Relaxed surfaces of Ti3SiC2 (P63/mmc)

Miller indices refer to the conventional cell with roughly a = 3.1 Å, c = 17.6 Å. A slab's termination, or an adsorbate's site, needn't be the most stable one. Unless it was free, the lattice is the bulk crystal's, which may come from another functional.

A (11-20) slab with Si3Ti beyond the crystal's formula (C26Si16Ti40), relaxed in r2SCAN:
82
Lattice="5.3129 0 0 0 17.6797 0 0 0 26.9697" pbc="T T F"
Si 4.025 13.474 8.535
C 0.926 1.171 8.941
C 0.953 7.546 8.906
C 4.258 10.153 8.924
Ti 0.477 11.372 8.945
Ti 4.626 2.349 8.978
Ti 4.631 6.462 8.951
Ti 2.615 8.873 9.043
Ti 2.5 17.662 9.025
Si 3.146 4.405 9.478
Si 1.899 13.365 9.727
Si 0.186 4.414 10.245
C 3.566 1.206 10.313
C 3.56 7.605 10.34
C 1.68 10.134 10.325
Ti 1.803 2.374 10.395
Ti 1.795 6.466 10.382
Ti 5.285 8.875 10.379
Ti 3.44 11.255 10.425
C 1.75 16.441 10.377
Ti 0.047 0.017 10.507
Ti 3.463 15.242 10.5
Si 5.048 13.263 10.668
C 0.882 1.274 11.944
Ti 4.412 2.403 11.92
Ti 4.428 6.446 11.908
C 0.881 7.566 11.941
Ti 0.858 11.242 11.941
Ti 0.901 15.274 11.898
C 4.441 16.389 11.94
Ti 2.682 0.003 11.977
Si 2.564 4.419 11.971
Ti 2.646 8.849 11.966
C 4.402 10.12 11.958
Si 2.722 13.261 12.058
Si 5.188 4.427 13.434
Ti 0 0 13.485
C 3.542 1.3 13.474
Ti 1.758 2.38 13.466
Ti 1.763 6.464 13.465
C 3.547 7.547 13.467
Ti 0 8.84 13.485
C 1.766 10.133 13.503
Ti 3.549 11.215 13.505
Si 0.125 13.253 13.535
Ti 3.555 15.3 13.503
C 1.771 16.38 13.496
Si 2.591 4.419 14.911
C 0.872 1.291 15.03
Ti 4.455 6.437 15.029
C 0.911 7.559 15.012
Ti 2.667 8.831 15.004
C 4.432 10.114 15.028
Si 2.749 13.261 14.999
C 4.431 16.405 15.025
Ti 2.631 17.677 14.992
Ti 4.412 2.405 15.072
Ti 0.885 11.234 15.061
Ti 0.901 15.276 15.05
Si 0.265 4.416 16.302
Ti 1.849 2.437 16.47
Ti 1.873 6.424 16.544
Ti 5.266 17.662 16.463
C 3.563 1.239 16.593
C 3.633 7.546 16.644
Ti 0.028 8.804 16.59
C 1.753 10.075 16.63
Ti 3.518 11.213 16.587
Ti 3.51 15.305 16.575
Si 5.127 13.266 16.725
C 1.747 16.474 16.657
Si 3.414 4.315 17.243
Si 2.167 13.275 17.491
Ti 2.813 0.018 17.944
Ti 2.698 8.807 17.927
Ti 4.836 6.308 18.025
C 1.055 7.527 18.046
Ti 0.682 11.218 18.019
Ti 0.687 15.33 17.992
C 4.387 16.509 18.029
C 4.359 10.134 18.064
Si 1.288 4.206 18.435

A (11-20) slab with Si5Ti9 beyond the crystal's formula (C22Si16Ti42), relaxed in r2SCAN:
80
Lattice="5.3129 0 0 0 17.6797 0 0 0 26.9697" pbc="T T F"
Si 4.327 13.251 8.473
C 0.929 1.23 8.925
Ti 2.531 0.052 9.015
Ti 4.613 2.406 8.979
Ti 4.592 6.463 8.997
Ti 0.643 11.339 9.042
Ti 2.59 8.765 9.054
Ti 0.656 15.12 9.059
Si 3.091 4.463 9.239
Si 2.163 13.233 9.342
C 3.558 1.245 10.324
Si 0.056 4.429 10.348
C 1.726 10.07 10.304
C 1.731 16.411 10.31
Ti 1.8 2.43 10.387
C 3.571 7.595 10.354
Ti 3.488 11.306 10.409
Ti 3.499 15.2 10.409
Ti 0.01 0.033 10.466
Ti 1.804 6.388 10.459
Ti 5.302 8.839 10.546
Si 5.251 13.25 10.709
C 0.889 1.287 11.942
Ti 4.421 2.4 11.945
C 4.413 10.108 11.943
C 4.412 16.403 11.94
Ti 2.662 17.678 11.949
Si 2.611 4.417 11.982
Ti 4.419 6.44 11.958
C 0.886 7.556 11.952
Ti 2.654 8.836 11.962
Ti 0.888 11.206 11.951
Si 2.755 13.261 11.988
Ti 0.881 15.319 11.953
Ti 0 0 13.485
C 3.538 1.278 13.476
Ti 1.765 2.375 13.485
Si 5.237 4.418 13.484
Ti 1.765 6.463 13.498
C 3.537 7.56 13.481
Ti 0 8.84 13.485
C 1.775 10.119 13.489
Ti 3.548 11.216 13.471
Si 0.076 13.261 13.486
Ti 3.548 15.305 13.484
C 1.775 16.402 13.493
Ti 2.651 0.002 15.021
C 0.901 1.277 15.029
Ti 4.432 2.361 15.016
Si 2.558 4.419 14.982
Ti 4.425 6.474 15.019
C 0.9 7.572 15.027
Ti 2.659 8.843 15.008
C 4.427 10.123 15.017
Ti 0.893 11.239 15.012
Si 2.702 13.262 14.988
Ti 0.892 15.279 15.025
C 4.424 16.392 15.028
Si 0.062 4.43 16.261
Ti 0.011 8.841 16.423
Ti 3.509 11.291 16.511
Ti 5.303 17.646 16.503
Ti 1.814 2.48 16.56
Ti 1.825 6.374 16.56
C 1.742 10.085 16.616
Si 5.256 13.25 16.622
Ti 3.513 15.249 16.583
C 1.754 16.435 16.645
C 3.582 1.269 16.66
C 3.587 7.61 16.666
Si 3.15 4.446 17.628
Si 2.222 13.217 17.731
Ti 4.657 2.56 17.911
Ti 4.67 6.34 17.928
Ti 2.723 8.915 17.915
Ti 0.721 11.217 17.973
Ti 0.7 15.274 17.991
C 4.384 16.45 18.045
Ti 2.782 17.628 17.955
Si 0.986 4.429 18.497

A (11-20) slab with Si7Ti9 beyond the crystal's formula (C22Si18Ti42), relaxed in r2SCAN:
82
Lattice="5.3129 0 0 0 17.6797 0 0 0 26.9697" pbc="T T F"
Si 1.043 4.495 8.43
Si 4.36 13.26 8.469
C 0.949 1.161 8.904
Ti 2.556 0.014 9.021
Ti 4.722 2.458 8.956
Ti 4.678 6.355 9.037
Ti 0.659 11.335 9.039
Ti 2.669 8.878 9.057
Ti 0.683 15.125 9.055
Si 2.188 13.23 9.28
Si 3.173 4.444 9.419
C 3.579 1.237 10.301
C 3.583 7.613 10.303
C 1.735 10.091 10.333
C 1.747 16.394 10.327
Ti 1.811 2.414 10.36
Ti 1.812 6.406 10.425
Ti 3.499 11.324 10.419
Ti 3.516 15.177 10.414
Ti 0.02 0.027 10.464
Ti 0.004 8.85 10.546
Si 0.11 4.412 10.656
Si 5.3 13.251 10.691
C 0.891 1.269 11.937
Ti 4.416 2.385 11.929
Ti 4.42 6.453 11.942
C 0.892 7.576 11.945
C 4.421 10.116 11.947
C 4.418 16.389 11.944
Si 2.521 4.419 11.969
Ti 2.658 8.851 11.97
Ti 0.893 11.215 11.977
Si 2.742 13.262 11.979
Ti 0.889 15.31 11.974
Ti 2.669 17.671 11.952
Ti 0 0 13.485
C 3.527 1.27 13.474
Ti 1.756 2.376 13.472
Si 5.239 4.417 13.473
Ti 1.758 6.463 13.477
C 3.529 7.569 13.474
Ti 0 8.84 13.485
C 1.784 10.11 13.496
Ti 3.555 11.217 13.493
Si 0.074 13.263 13.496
Ti 3.557 15.304 13.498
C 1.786 16.41 13.496
Ti 2.644 0.009 15.017
C 0.895 1.29 15.026
Ti 4.424 2.37 14.996
Si 2.571 4.418 14.991
Ti 4.42 6.464 14.993
C 0.892 7.564 15.023
Ti 2.655 8.829 15
C 4.421 10.103 15.025
Ti 0.893 11.227 15.028
Si 2.792 13.26 15.001
Ti 0.897 15.295 15.04
C 4.422 16.411 15.032
Si 0.013 4.429 16.279
Si 5.203 13.268 16.314
Ti 5.309 8.83 16.424
Ti 3.501 11.274 16.544
Ti 5.293 17.653 16.506
C 3.565 1.286 16.643
Ti 1.797 2.502 16.556
Ti 1.814 6.356 16.55
C 3.578 7.589 16.637
Ti 3.502 15.265 16.61
C 1.73 10.067 16.666
C 1.734 16.442 16.669
Si 2.14 13.236 17.55
Si 3.125 4.449 17.69
Ti 4.63 2.555 17.914
Ti 4.654 6.345 17.931
Ti 2.644 8.802 17.913
Ti 0.635 11.324 17.933
Ti 2.756 17.666 17.948
Ti 0.591 15.221 18.014
C 4.363 16.519 18.065
Si 0.953 4.42 18.501
Si 4.27 13.184 18.54

A (11-20) slab with Si7Ti7 beyond the crystal's formula (C22Si18Ti40), relaxed in r2SCAN:
80
Lattice="5.3129 0 0 0 17.6797 0 0 0 26.9697" pbc="T T F"
Si 1.031 4.554 8.401
Si 4.347 13.193 8.445
C 0.952 1.173 8.906
Ti 2.551 0.017 9.021
Ti 4.735 2.47 8.957
Ti 4.575 6.376 9.064
Ti 0.751 11.317 9.072
Ti 0.651 15.114 9.062
Si 2.193 13.254 9.369
Si 3.15 4.43 9.462
C 3.58 1.242 10.297
C 3.599 7.563 10.324
C 1.719 10.131 10.33
C 1.737 16.396 10.317
Ti 1.808 2.408 10.368
Ti 1.824 6.434 10.429
Ti 3.488 11.281 10.426
Ti 3.514 15.203 10.423
Ti 0.015 0.03 10.459
Ti 0.001 8.846 10.541
Si 0.127 4.434 10.648
Si 5.247 13.231 10.699
C 0.89 1.272 11.937
Ti 4.419 2.394 11.932
C 0.902 7.585 11.922
Ti 2.661 8.844 11.914
C 4.411 10.1 11.923
C 4.418 16.393 11.944
Si 2.505 4.423 11.976
Ti 4.425 6.442 11.963
Ti 0.89 11.222 11.983
Si 2.773 13.257 11.986
Ti 0.886 15.303 11.968
Ti 2.666 17.674 11.957
Ti 0 0 13.485
C 3.531 1.271 13.476
Ti 1.759 2.37 13.475
Si 5.255 4.416 13.486
Ti 1.769 6.476 13.481
C 3.529 7.566 13.477
Ti 0 8.84 13.485
C 1.784 10.113 13.492
Ti 3.543 11.203 13.489
Si 0.057 13.264 13.484
Ti 3.554 15.31 13.494
C 1.781 16.409 13.494
Ti 2.647 0.006 15.013
C 0.895 1.286 15.025
Ti 4.427 2.377 15.001
Si 2.54 4.423 14.984
Ti 4.423 6.458 14.987
C 0.902 7.579 15.046
C 4.411 10.095 15.048
Ti 0.888 11.237 15.006
Si 2.808 13.256 14.994
Ti 0.894 15.285 15.038
C 4.423 16.407 15.032
Ti 2.652 8.835 15.055
Si 0.066 4.448 16.27
Si 5.185 13.246 16.322
Ti 5.312 8.834 16.428
Ti 1.798 2.477 16.547
Ti 1.825 6.399 16.543
Ti 3.489 11.246 16.541
Ti 5.298 17.65 16.511
C 3.594 7.549 16.639
C 1.714 10.117 16.646
Ti 3.505 15.272 16.601
C 3.576 1.283 16.653
C 1.733 16.437 16.673
Si 2.163 13.25 17.507
Si 3.12 4.426 17.6
Ti 4.662 2.566 17.907
Ti 4.562 6.363 17.898
Ti 0.738 11.304 17.906
Ti 2.762 17.663 17.949
Ti 0.578 15.21 18.013
C 4.361 16.507 18.064
Si 0.966 4.486 18.525
Si 4.282 13.126 18.569

A (11-20) slab with Si8Ti8 beyond the crystal's formula (C24Si20Ti44), relaxed in r2SCAN:
88
Lattice="5.3129 0 0 0 17.6797 0 0 0 30.0371" pbc="T T F"
Si 3.96 13.315 8.516
Ti 0.585 15.144 9.079
Si 1.877 13.182 9.741
Si 3.626 4.398 10.012
C 1.649 16.431 10.307
C 1.754 10.009 10.44
Ti 3.379 11.27 10.44
Ti 3.419 15.285 10.456
Ti 5.311 17.59 10.546
Ti 1.974 2.522 10.597
Ti 1.996 6.284 10.601
Ti 0.147 8.866 10.55
Si 4.99 13.26 10.688
Si 0.472 4.414 10.922
C 0.887 1.251 11.837
C 0.929 7.568 11.86
C 4.442 10.095 11.851
Ti 0.902 11.27 11.873
C 4.382 16.425 11.939
Ti 4.438 2.473 11.954
Ti 4.458 6.366 11.961
Ti 2.671 8.876 11.989
Ti 0.861 15.233 11.959
Ti 2.599 17.636 11.996
Si 2.759 13.264 12.056
Si 2.707 4.416 12.255
Ti 5.292 -0.001 13.482
C 3.539 1.272 13.474
Ti 1.756 2.354 13.482
Si 5.198 4.42 13.533
Ti 1.771 6.481 13.492
C 3.558 7.562 13.48
Ti 0.008 8.834 13.482
C 1.783 10.123 13.467
Ti 3.563 11.219 13.486
Si 0.057 13.255 13.509
Ti 3.55 15.294 13.505
C 1.767 16.402 13.475
Ti 2.656 0 15.019
C 0.875 1.267 15.016
Ti 4.414 2.372 15.012
Si 2.607 4.422 14.985
Ti 4.413 6.467 15.031
C 0.871 7.574 15.027
Ti 2.656 8.84 15.019
C 4.442 10.105 15.01
Ti 0.9 11.212 15.006
Ti 0.899 15.308 15.025
C 4.438 16.413 15.022
Si 2.706 13.257 15.052
Ti 1.763 2.386 16.533
Si 5.256 4.425 16.528
Ti 3.542 11.199 16.545
Si 0.115 13.26 16.504
Ti 0.021 0.001 16.555
C 3.546 1.278 16.562
Ti 1.75 6.461 16.551
C 3.53 7.556 16.57
Ti 5.305 8.846 16.555
C 1.755 10.118 16.557
Ti 3.556 15.326 16.555
C 1.774 16.407 16.563
Si 2.606 13.264 17.782
Ti 2.714 0.043 18.041
Si 2.554 4.416 17.981
Ti 2.642 8.804 18.048
C 0.931 1.254 18.098
Ti 4.452 2.447 18.078
Ti 0.855 11.314 18.076
Ti 0.875 15.207 18.083
Ti 4.411 6.41 18.164
C 0.871 7.585 18.186
C 4.384 10.111 18.177
C 4.426 16.428 18.2
Si 4.841 13.266 19.115
Si 0.323 4.42 19.349
Ti 3.317 11.396 19.436
Ti 3.339 15.157 19.44
Ti 0.002 0.09 19.491
Ti 5.166 8.813 19.487
Ti 1.894 2.395 19.581
Ti 1.934 6.409 19.597
C 3.559 7.671 19.597
C 3.664 1.249 19.73
Si 1.687 13.282 20.025
Si 3.435 4.498 20.296
Ti 4.728 2.536 20.959
Si 1.353 4.365 21.521

A (11-20) slab with Si8Ti12 beyond the crystal's formula (C20Si18Ti42), relaxed in r2SCAN:
80
Lattice="5.3129 0 0 0 17.6797 0 0 0 26.9697" pbc="T T F"
Si 0.976 4.42 8.464
Si 4.336 13.26 8.464
Ti 4.668 2.504 9.04
Ti 4.668 6.336 9.04
Ti 0.645 11.344 9.04
Ti 0.645 15.175 9.04
Ti 2.656 0 9.053
Ti 2.656 8.84 9.053
Si 3.152 4.42 9.3
Si 2.161 13.26 9.3
C 3.583 1.244 10.311
C 3.583 7.595 10.311
C 1.73 10.084 10.311
C 1.73 16.435 10.311
Ti 1.823 2.477 10.41
Ti 1.823 6.362 10.41
Ti 3.49 11.317 10.41
Ti 3.49 15.202 10.41
Ti 0 0 10.538
Ti 0 8.84 10.538
Si 0.044 4.42 10.686
Si 5.269 13.26 10.686
C 0.895 1.271 11.939
C 0.895 7.569 11.939
C 4.418 10.111 11.939
C 4.418 16.408 11.939
Ti 2.656 0 11.964
Ti 4.425 2.375 11.96
Si 2.553 4.42 11.981
Ti 4.425 6.465 11.96
Ti 2.656 8.84 11.964
Ti 0.888 11.215 11.96
Si 2.759 13.26 11.981
Ti 0.888 15.305 11.96
Ti 0 0 13.485
C 3.529 1.268 13.485
Ti 1.76 2.374 13.485
Si 5.242 4.42 13.485
Ti 1.76 6.466 13.485
C 3.529 7.572 13.485
Ti 0 8.84 13.485
C 1.784 10.108 13.485
Ti 3.553 11.214 13.485
Si 0.071 13.26 13.485
Ti 3.553 15.306 13.485
C 1.784 16.412 13.485
Ti 2.656 0 15.006
C 0.895 1.271 15.03
Ti 4.425 2.375 15.009
Si 2.553 4.42 14.989
Ti 4.425 6.465 15.009
C 0.895 7.569 15.03
Ti 2.656 8.84 15.006
C 4.418 10.111 15.03
Ti 0.888 11.215 15.009
Si 2.759 13.26 14.989
Ti 0.888 15.305 15.009
C 4.418 16.408 15.03
Si 0.044 4.42 16.284
Si 5.269 13.26 16.284
Ti 0 0 16.431
Ti 0 8.84 16.431
Ti 1.823 2.477 16.56
Ti 1.823 6.362 16.56
Ti 3.49 11.317 16.56
Ti 3.49 15.202 16.56
C 3.583 1.244 16.659
C 3.583 7.595 16.659
C 1.73 10.084 16.659
C 1.73 16.435 16.659
Si 3.152 4.42 17.67
Si 2.161 13.26 17.67
Ti 2.656 0 17.916
Ti 4.668 2.504 17.93
Ti 4.668 6.336 17.93
Ti 2.656 8.84 17.916
Ti 0.645 11.344 17.93
Ti 0.645 15.175 17.93
Si 0.976 4.42 18.506
Si 4.336 13.26 18.506
